Relaxed structures: Im-3m Li(110) on I4/mcm Ta5Si3(211)

9 cells of Li(110) on 1 of Ta5Si3(211), with [3-31] along [1-1-1]; the film is strained by +0.0% and −2.4% in the plane and +0.6% along its normal. The learned potential PET-MAD placed the film on the substrate, for up to three pairs of terminations. DFT then relaxed up to 6 Å on each side of the interface, with the rest of the substrate held and the rest of the film rigid, and the same atoms of each slab alone.

The interface (45 Li, 24 Si and 40 Ta atoms), relaxed in r2SCAN+rVV10:
109
Lattice="7.4702 0 0 2.5915 10.0356 0 0 0 38.4" pbc="T T F"
Si 7.529 3.4 7.315
Ta 5.272 4.715 7.483
Si 3.079 6.147 7.83
Si 3.048 1.016 7.888
Ta 7.966 6.212 7.93
Ta 2.503 3.557 8.417
Ta 5.369 2.12 8.454
Ta 7.109 8.962 8.694
Ta 0.602 1.421 9.099
Ta 5.243 6.779 9.257
Ta 2.323 8.235 9.312
Si 4.694 9.352 9.47
Ta 7.192 4.437 9.676
Si 4.559 4.019 10.013
Si 7.63 6.88 10.447
Si 5.911 0.218 10.466
Ta 2.484 5.569 10.471
Ta 3.502 1.365 10.553
Si 1.476 2.97 11.018
Ta 6.351 2.657 11.327
Si 3.881 7.664 11.324
Ta 0.796 0.175 11.71
Ta 6.244 8.74 11.679
Ta 5.405 5.607 11.95
Ta 8.973 8.041 12.386
Ta 3.541 3.406 12.607
Ta 8.109 4.911 12.622
Ta 5.463 0.953 12.991
Si 3.023 5.971 12.991
Si 2.846 0.664 13.274
Ta 0.771 2.208 13.777
Si 5.895 3.433 13.814
Si 6.758 6.803 13.84
Ta 4.412 8.028 13.877
Si 9.807 9.571 14.38
Si 2.16 4.265 14.663
Ta 7.19 9.283 14.663
Ta 4.536 5.327 15.046
Ta 9.118 6.823 15.061
Ta 3.678 2.205 15.277
Ta 7.25 4.619 15.722
Ta 1.812 0.023 15.917
Ta 6.401 1.492 15.982
Si 1.305 2.575 16.328
Ta 6.304 7.563 16.335
Si 3.71 7.272 16.648
Si 4.168 0.002 17.149
Ta 9.165 8.886 17.116
Si 5.051 3.391 17.178
Ta 2.695 4.639 17.241
Si 8.073 6.194 17.672
Ta 5.45 5.808 18.027
Si 0.475 0.884 18.115
Ta 2.861 1.97 18.319
Ta 7.407 3.447 18.402
Ta 4.595 8.845 18.566
Ta 5.525 1.259 18.985
Ta 2.667 6.703 19.249
Ta 7.277 8.124 19.187
Ta 4.7 3.969 19.729
Si 9.609 9.236 19.753
Si 2.108 3.981 19.924
Ta 7.464 5.522 20.227
Si 5.146 6.837 20.408
Li 1.031 1.259 20.538
Li 5.926 9.644 21.198
Li 6.714 2.946 21.332
Li 3.713 2.222 21.472
Li 3.53 8.364 21.628
Li 5.979 0.327 21.802
Li 2.93 5.498 21.778
Li 8.395 7.588 21.842
Li 5.591 5.262 22.474
Li 1.564 3.333 22.798
Li 5.875 7.902 23.54
Li 1.055 0.284 23.78
Li 7.95 5.58 24.042
Li 3.805 0.962 24.062
Li 6.433 2.415 24.084
Li 3.945 4.04 24.209
Li 3.095 6.966 24.215
Li 8.5 9.008 24.347
Li 6.311 0.586 26.574
Li 1.619 1.701 26.574
Li 4.397 2.816 26.574
Li 7.175 3.931 26.574
Li 2.483 5.046 26.574
Li 5.261 6.162 26.574
Li 8.039 7.277 26.574
Li 3.347 8.392 26.574
Li 6.125 9.507 26.574
Li 1.184 0.035 28.998
Li 3.962 1.15 28.998
Li 6.74 2.265 28.998
Li 2.048 3.38 28.998
Li 4.826 4.495 28.998
Li 7.604 5.61 28.998
Li 2.912 6.725 28.998
Li 5.69 7.84 28.998
Li 8.468 8.955 28.998
Li 6.294 0.602 31.367
Li 1.601 1.717 31.367
Li 4.38 2.832 31.367
Li 7.158 3.947 31.367
Li 2.465 5.062 31.367
Li 5.243 6.177 31.367
Li 8.021 7.292 31.367
Li 3.329 8.407 31.367
Li 6.107 9.522 31.367

The slab of I4/mcm Ta5Si3(211) alone (24 Si and 40 Ta atoms), relaxed in r2SCAN+rVV10:
64
Lattice="7.4702 0 0 2.5915 10.0356 0 0 0 26.88" pbc="T T F"
Si 7.529 3.4 6.928
Ta 5.272 4.715 7.096
Si 3.079 6.147 7.443
Si 3.048 1.016 7.501
Ta 7.966 6.212 7.543
Ta 2.503 3.557 8.03
Ta 5.369 2.12 8.066
Ta 7.109 8.962 8.307
Ta 0.602 1.421 8.711
Ta 5.243 6.779 8.87
Ta 2.323 8.235 8.924
Si 4.694 9.352 9.083
Ta 7.192 4.437 9.289
Si 4.559 4.019 9.626
Si 5.911 0.218 10.078
Ta 2.484 5.569 10.084
Si 7.63 6.88 10.06
Ta 3.502 1.365 10.166
Si 1.476 2.97 10.63
Ta 6.351 2.657 10.94
Si 3.881 7.664 10.937
Ta 0.796 0.175 11.323
Ta 6.244 8.74 11.292
Ta 5.405 5.607 11.563
Ta 8.973 8.041 11.999
Ta 3.541 3.406 12.22
Ta 8.109 4.911 12.235
Ta 5.463 0.953 12.604
Si 3.023 5.971 12.604
Si 2.846 0.664 12.887
Ta 0.771 2.208 13.39
Si 5.895 3.433 13.427
Si 6.758 6.803 13.453
Ta 4.412 8.028 13.49
Si 9.807 9.571 13.993
Si 2.16 4.265 14.276
Ta 7.19 9.283 14.276
Ta 4.55 5.327 14.64
Ta 9.116 6.826 14.668
Ta 3.68 2.203 14.892
Ta 7.25 4.631 15.334
Ta 1.791 0.019 15.556
Ta 6.416 1.477 15.62
Si 1.315 2.576 15.948
Ta 6.304 7.567 15.956
Si 3.707 7.252 16.259
Ta 9.158 8.884 16.718
Si 5.053 3.373 16.786
Ta 2.722 4.654 16.817
Si 6.729 10.034 16.805
Si 8.098 6.208 17.296
Ta 5.469 5.776 17.618
Si 0.501 0.864 17.858
Ta 2.862 2.047 17.994
Ta 7.401 3.447 18.015
Ta 4.566 8.797 18.166
Ta 5.551 1.259 18.561
Ta 7.272 8.104 18.822
Ta 2.728 6.671 18.897
Ta 4.641 3.985 19.319
Si 9.591 9.184 19.392
Si 2.07 4.113 19.465
Ta 7.342 5.497 19.823
Si 5.149 6.862 19.981

The strained slab of Im-3m Li(110) alone (45 Li atoms), relaxed in r2SCAN+rVV10:
45
Lattice="7.4702 0 0 2.5915 10.0356 0 0 0 23.04" pbc="T T F"
Li 6.186 0.566 6.73
Li 1.494 1.681 6.73
Li 4.272 2.796 6.73
Li 7.05 3.911 6.73
Li 2.357 5.026 6.73
Li 5.136 6.141 6.73
Li 7.914 7.256 6.73
Li 3.221 8.371 6.73
Li 5.999 9.486 6.73
Li 1.076 -0.001 9.097
Li 3.854 1.114 9.097
Li 6.632 2.229 9.097
Li 1.94 3.345 9.097
Li 4.718 4.46 9.097
Li 7.496 5.575 9.097
Li 2.804 6.69 9.097
Li 5.582 7.805 9.097
Li 8.36 8.92 9.097
Li 6.205 0.549 11.517
Li 1.512 1.664 11.517
Li 4.29 2.78 11.517
Li 7.068 3.894 11.517
Li 2.376 5.01 11.517
Li 5.154 6.125 11.517
Li 7.932 7.24 11.517
Li 3.24 8.355 11.517
Li 6.018 9.47 11.517
Li 3.856 1.113 13.941
Li 6.634 2.228 13.941
Li 1.941 3.343 13.941
Li 4.72 4.458 13.941
Li 7.498 5.573 13.941
Li 2.805 6.688 13.941
Li 5.583 7.803 13.941
Li 8.361 8.918 13.941
Li 3.669 10.034 13.941
Li 6.187 0.565 16.31
Li 1.495 1.68 16.31
Li 4.273 2.795 16.31
Li 7.051 3.91 16.31
Li 2.359 5.025 16.31
Li 5.137 6.14 16.31
Li 7.915 7.255 16.31
Li 3.222 8.37 16.31
Li 6 9.485 16.31

The interface (45 Li, 24 Si and 40 Ta atoms), relaxed in r2SCAN+rVV10:
109
Lattice="7.4702 0 0 2.5915 10.0356 0 0 0 38.4" pbc="T T F"
Si 7.549 3.495 7.397
Ta 4.105 8.795 7.514
Si 9.232 9.979 7.513
Ta 5.288 4.767 7.594
Si 3.08 6.229 7.832
Si 2.96 1.016 7.963
Ta 7.934 6.228 8.028
Ta 5.379 2.111 8.508
Ta 2.521 3.604 8.486
Ta 7.041 9.009 8.731
Ta 0.619 1.426 9.165
Ta 5.222 6.832 9.372
Ta 2.338 8.275 9.485
Ta 7.203 4.452 9.785
Si 4.726 9.414 9.854
Si 4.581 4.018 10.1
Si 5.87 0.206 10.611
Ta 3.538 1.415 10.646
Ta 2.519 5.58 10.555
Si 7.636 6.891 10.555
Si 1.481 2.976 11.127
Ta 6.351 2.659 11.443
Si 3.896 7.66 11.482
Ta 6.277 8.739 11.835
Ta 0.749 0.195 11.869
Ta 5.414 5.601 12.07
Ta 8.976 8.039 12.517
Ta 3.548 3.42 12.718
Ta 8.113 4.909 12.736
Ta 5.463 0.953 13.12
Si 3.023 5.971 13.12
Si 2.846 0.664 13.403
Ta 0.771 2.208 13.906
Si 5.895 3.433 13.943
Si 6.758 6.803 13.969
Ta 4.412 8.028 14.006
Si 9.807 9.571 14.509
Si 2.158 4.268 14.787
Ta 7.187 9.267 14.786
Ta 4.553 5.327 15.173
Ta 9.115 6.815 15.192
Ta 3.68 2.211 15.395
Ta 7.249 4.633 15.885
Ta 1.826 0.041 16.019
Ta 6.404 1.501 16.104
Si 1.302 2.578 16.454
Ta 6.322 7.547 16.495
Si 3.722 7.276 16.762
Si 4.182 0.002 17.237
Ta 9.181 8.895 17.228
Si 5.068 3.452 17.278
Ta 2.703 4.651 17.354
Si 8.1 6.221 17.845
Si 0.508 0.892 18.201
Ta 5.388 5.852 18.286
Ta 2.886 1.954 18.415
Ta 7.39 3.417 18.526
Ta 4.637 8.872 18.654
Ta 5.572 1.271 19.062
Ta 7.321 8.254 19.244
Ta 2.741 6.687 19.322
Ta 4.666 3.834 19.838
Si 9.672 9.214 19.859
Si 2.064 3.974 19.954
Li 7.582 5.589 20.428
Li 0.985 1.338 20.565
Li 5.343 6.672 21.127
Li 6.111 9.937 21.182
Li 7.087 3.347 21.604
Li 3.329 2.393 21.689
Li 3.731 8.586 21.689
Li 6.068 0.628 21.847
Li 8.56 7.777 21.843
Li 2.782 5.333 21.945
Li 5.114 4.343 23.518
Li 1.274 0.635 23.818
Li 6.04 8.468 23.762
Li 7.643 5.975 23.926
Li 4.391 1.383 24.142
Li 1.962 3.53 24.061
Li 3.442 6.898 24.151
Li 8.945 9.067 24.319
Li 6.614 0.829 26.538
Li 1.922 1.944 26.538
Li 4.7 3.059 26.538
Li 7.478 4.174 26.538
Li 2.785 5.289 26.538
Li 5.564 6.404 26.538
Li 8.341 7.519 26.538
Li 3.649 8.634 26.538
Li 6.427 9.749 26.538
Li 1.487 0.278 28.962
Li 4.265 1.393 28.962
Li 7.043 2.508 28.962
Li 2.351 3.623 28.962
Li 5.129 4.738 28.962
Li 7.907 5.853 28.962
Li 3.215 6.968 28.962
Li 5.993 8.083 28.962
Li 8.771 9.198 28.962
Li 6.596 0.844 31.33
Li 1.904 1.959 31.33
Li 4.682 3.074 31.33
Li 7.46 4.189 31.33
Li 2.768 5.304 31.33
Li 5.546 6.42 31.33
Li 8.324 7.535 31.33
Li 3.632 8.65 31.33
Li 6.41 9.765 31.33

The slab of I4/mcm Ta5Si3(211) alone (24 Si and 40 Ta atoms), relaxed in r2SCAN+rVV10:
64
Lattice="7.4702 0 0 2.5915 10.0356 0 0 0 25.6" pbc="T T F"
Si 7.549 3.495 6.554
Ta 4.105 8.795 6.672
Si 9.232 9.979 6.671
Ta 5.288 4.767 6.751
Si 3.08 6.229 6.989
Si 2.96 1.016 7.12
Ta 7.934 6.228 7.185
Ta 2.521 3.604 7.643
Ta 5.379 2.111 7.665
Ta 7.041 9.009 7.888
Ta 0.619 1.426 8.322
Ta 5.222 6.832 8.529
Ta 2.338 8.275 8.642
Ta 7.203 4.452 8.942
Si 4.726 9.414 9.011
Si 4.581 4.018 9.257
Ta 2.519 5.58 9.712
Si 7.636 6.891 9.712
Si 5.87 0.206 9.768
Ta 3.538 1.415 9.803
Si 1.481 2.976 10.284
Ta 6.351 2.659 10.6
Si 3.896 7.66 10.639
Ta 0.749 0.195 11.026
Ta 6.277 8.739 10.992
Ta 5.414 5.601 11.227
Ta 8.976 8.039 11.674
Ta 3.548 3.42 11.875
Ta 8.113 4.909 11.894
Ta 5.463 0.953 12.277
Si 3.023 5.971 12.277
Si 2.846 0.664 12.56
Ta 0.771 2.208 13.063
Si 5.895 3.433 13.1
Si 6.758 6.803 13.126
Ta 4.412 8.028 13.163
Si 9.807 9.571 13.666
Si 2.155 4.262 13.94
Ta 7.185 9.267 13.953
Ta 4.564 5.329 14.31
Ta 9.116 6.814 14.343
Ta 3.685 2.216 14.557
Ta 7.244 4.618 15.037
Ta 1.799 0.052 15.224
Ta 6.418 1.488 15.28
Si 1.296 2.588 15.634
Ta 6.333 7.534 15.659
Si 3.732 7.282 15.902
Si 5.087 3.441 16.445
Ta 9.176 8.896 16.383
Si 6.742 10.031 16.414
Ta 2.736 4.653 16.471
Si 8.107 6.163 16.971
Ta 5.373 5.866 17.441
Si 0.5 0.906 17.545
Ta 2.862 2.004 17.611
Ta 7.41 3.471 17.749
Ta 4.636 8.854 17.799
Ta 5.517 1.234 18.189
Ta 2.709 6.686 18.415
Ta 7.394 8.168 18.369
Ta 4.633 3.797 18.951
Si 2.096 4.099 19.088
Si 9.692 9.176 19.064

The interface (45 Li, 24 Si and 40 Ta atoms), relaxed in r2SCAN+rVV10:
109
Lattice="7.4702 0 0 2.5915 10.0356 0 0 0 38.4" pbc="T T F"
Si 4.637 4.445 7.432
Si 4.83 9.522 7.431
Ta 9.766 9.804 7.557
Ta 4.149 6.988 8.049
Ta 6.962 5.39 8.145
Ta 6.218 2.397 8.285
Ta 2.257 4.796 8.699
Ta 4.404 0.129 8.758
Ta 1.433 1.601 8.887
Si 3.795 2.697 9.016
Ta 8.97 7.786 9.044
Si 6.278 7.469 9.492
Ta 4.192 8.973 10.03
Si 6.723 0.172 10.052
Si 7.615 3.593 10.092
Ta 5.207 4.763 10.103
Si 3.178 6.392 10.562
Ta 8.055 6.098 10.831
Si 3.028 1.024 10.851
Ta 5.379 2.104 11.221
Ta 2.519 3.575 11.265
Ta 7.126 9.01 11.459
Ta 0.637 1.406 11.926
Ta 5.265 6.828 12.13
Ta 2.349 8.319 12.163
Ta 7.187 4.38 12.546
Si 4.747 9.378 12.546
Si 4.574 4.076 12.806
Ta 2.499 5.62 13.309
Si 7.622 6.844 13.346
Si 5.895 0.18 13.372
Ta 3.548 1.404 13.409
Si 1.473 2.948 13.912
Ta 6.327 2.659 14.196
Si 3.887 7.677 14.196
Ta 0.771 0.192 14.597
Ta 6.268 8.739 14.579
Ta 5.405 5.628 14.799
Ta 8.979 8.032 15.257
Ta 3.559 3.431 15.45
Ta 8.127 4.914 15.501
Ta 5.437 0.949 15.878
Si 3.039 5.979 15.865
Si 2.832 0.651 16.18
Ta 0.793 2.23 16.68
Si 5.918 3.442 16.672
Si 6.767 6.757 16.739
Ta 4.428 8.039 16.783
Si 9.807 9.627 17.217
Si 2.179 4.256 17.525
Ta 7.18 9.204 17.52
Ta 4.563 5.331 17.917
Ta 9.175 6.835 17.943
Ta 3.685 2.214 18.136
Ta 7.287 4.654 18.584
Ta 1.798 0.036 18.805
Ta 6.392 1.528 18.795
Si 1.319 2.603 19.33
Ta 6.527 7.418 19.286
Si 3.898 7.42 19.472
Ta 9.147 8.897 19.766
Si 4.209 0.061 19.888
Ta 2.6 4.918 19.938
Si 5.055 3.635 19.967
Li 2.974 2.006 21.073
Li 5.207 5.816 21.111
Li 7.429 3.568 21.296
Li 0.516 0.759 21.416
Li 5.05 8.862 21.408
Li 5.497 1.54 21.519
Li 7.92 6.288 21.483
Li 2.918 7.346 21.908
Li 7.609 9.057 22.108
Li 4.266 3.839 22.692
Li 1.46 2.533 23.842
Li 2.347 5.455 23.826
Li 2.961 9.377 23.917
Li 3.279 0.299 24.028
Li 6.847 4.672 24.041
Li 5.128 7.102 23.959
Li 5.995 1.548 24.19
Li 8.046 7.739 24.266
Li 0.98 0.798 26.511
Li 3.758 1.913 26.511
Li 6.536 3.028 26.511
Li 1.843 4.143 26.511
Li 4.621 5.258 26.511
Li 7.399 6.373 26.511
Li 2.707 7.488 26.511
Li 5.485 8.603 26.511
Li 8.263 9.719 26.511
Li 3.323 0.247 28.935
Li 6.101 1.362 28.935
Li 1.409 2.477 28.935
Li 4.187 3.592 28.935
Li 6.965 4.707 28.935
Li 2.273 5.822 28.935
Li 5.051 6.937 28.935
Li 7.829 8.052 28.935
Li 3.136 9.167 28.935
Li 0.962 0.813 31.303
Li 3.74 1.928 31.303
Li 6.518 3.043 31.303
Li 1.826 4.159 31.303
Li 4.604 5.274 31.303
Li 7.382 6.389 31.303
Li 2.69 7.504 31.303
Li 5.468 8.619 31.303
Li 8.246 9.734 31.303

The slab of I4/mcm Ta5Si3(211) alone (24 Si and 40 Ta atoms), relaxed in r2SCAN+rVV10:
64
Lattice="7.4702 0 0 2.5915 10.0356 0 0 0 25.6" pbc="T T F"
Si 4.637 4.445 6.556
Si 4.83 9.522 6.555
Ta 9.766 9.804 6.681
Ta 4.149 6.988 7.173
Ta 6.962 5.39 7.269
Ta 6.218 2.397 7.409
Ta 2.257 4.796 7.822
Ta 4.404 0.129 7.882
Ta 1.433 1.601 8.011
Si 3.795 2.697 8.14
Ta 8.97 7.786 8.168
Si 6.278 7.469 8.616
Si 6.723 0.172 9.175
Si 7.615 3.593 9.216
Ta 5.207 4.763 9.227
Ta 4.192 8.973 9.153
Si 3.178 6.392 9.685
Si 3.028 1.024 9.975
Ta 8.055 6.098 9.954
Ta 5.379 2.104 10.345
Ta 2.519 3.575 10.389
Ta 7.126 9.01 10.583
Ta 0.637 1.406 11.05
Ta 5.265 6.828 11.253
Ta 2.349 8.319 11.287
Ta 7.187 4.38 11.67
Si 4.747 9.378 11.67
Si 4.574 4.076 11.93
Ta 2.499 5.62 12.433
Si 5.895 0.18 12.496
Ta 3.548 1.404 12.533
Si 7.622 6.844 12.47
Si 1.473 2.948 13.036
Ta 6.327 2.659 13.319
Si 3.887 7.677 13.319
Ta 0.771 0.192 13.721
Ta 6.268 8.739 13.703
Ta 5.406 5.63 13.907
Ta 8.971 8.037 14.385
Ta 3.568 3.432 14.568
Ta 8.115 4.911 14.628
Ta 5.444 0.937 15.016
Si 3.022 5.989 14.96
Si 2.841 0.655 15.313
Ta 0.78 2.216 15.82
Si 5.904 3.411 15.813
Si 6.762 6.769 15.858
Ta 4.418 8.069 15.876
Si 9.811 9.622 16.371
Si 2.196 4.231 16.63
Ta 7.18 9.178 16.678
Ta 4.588 5.385 16.957
Ta 9.139 6.813 17.082
Ta 3.694 2.197 17.299
Ta 7.308 4.592 17.678
Ta 1.833 0.046 17.951
Ta 6.41 1.493 17.971
Ta 6.407 7.388 18.425
Si 1.371 2.62 18.499
Si 3.81 7.468 18.555
Si 5.143 3.693 18.944
Ta 2.852 4.927 18.946
Ta 9.04 8.868 18.876
Si 4.231 0.089 19.067
